Relaxed crystal structures

TmAu2In (Fm-3m), relaxed in PBE:
{"group": "Fm-3m", "cell": {"a": 6.947}, "sites": [["Tm", "4a", 0, 0, 0], ["Au", "8c", 0.25, 0.25, 0.25], ["In", "4b", 0.5, 0.5, 0.5]]}

Sc2IrPt (Fm-3m), relaxed in PBE:
{"group": "Fm-3m", "cell": {"a": 6.535}, "sites": [["Pt", "4a", 0, 0, 0], ["Sc", "8c", 0.25, 0.25, 0.25], ["Ir", "4b", 0.5, 0.5, 0.5]]}

Sc2RhPt (Fm-3m), relaxed in PBE:
{"group": "Fm-3m", "cell": {"a": 6.535}, "sites": [["Pt", "4a", 0, 0, 0], ["Sc", "8c", 0.25, 0.25, 0.25], ["Rh", "4b", 0.5, 0.5, 0.5]]}

LuPt2Al (Fm-3m), relaxed in PBE:
{"group": "Fm-3m", "cell": {"a": 6.549}, "sites": [["Lu", "4a", 0, 0, 0], ["Pt", "8c", 0.25, 0.25, 0.25], ["Al", "4b", 0.5, 0.5, 0.5]]}

ScMgPt2 (Fm-3m), relaxed in PBE:
{"group": "Fm-3m", "cell": {"a": 6.484}, "sites": [["Sc", "4a", 0, 0, 0], ["Pt", "8c", 0.25, 0.25, 0.25], ["Mg", "4b", 0.5, 0.5, 0.5]]}

LiLuPt2 (Fm-3m), relaxed in PBE:
{"group": "Fm-3m", "cell": {"a": 6.53}, "sites": [["Lu", "4a", 0, 0, 0], ["Pt", "8c", 0.25, 0.25, 0.25], ["Li", "4b", 0.5, 0.5, 0.5]]}
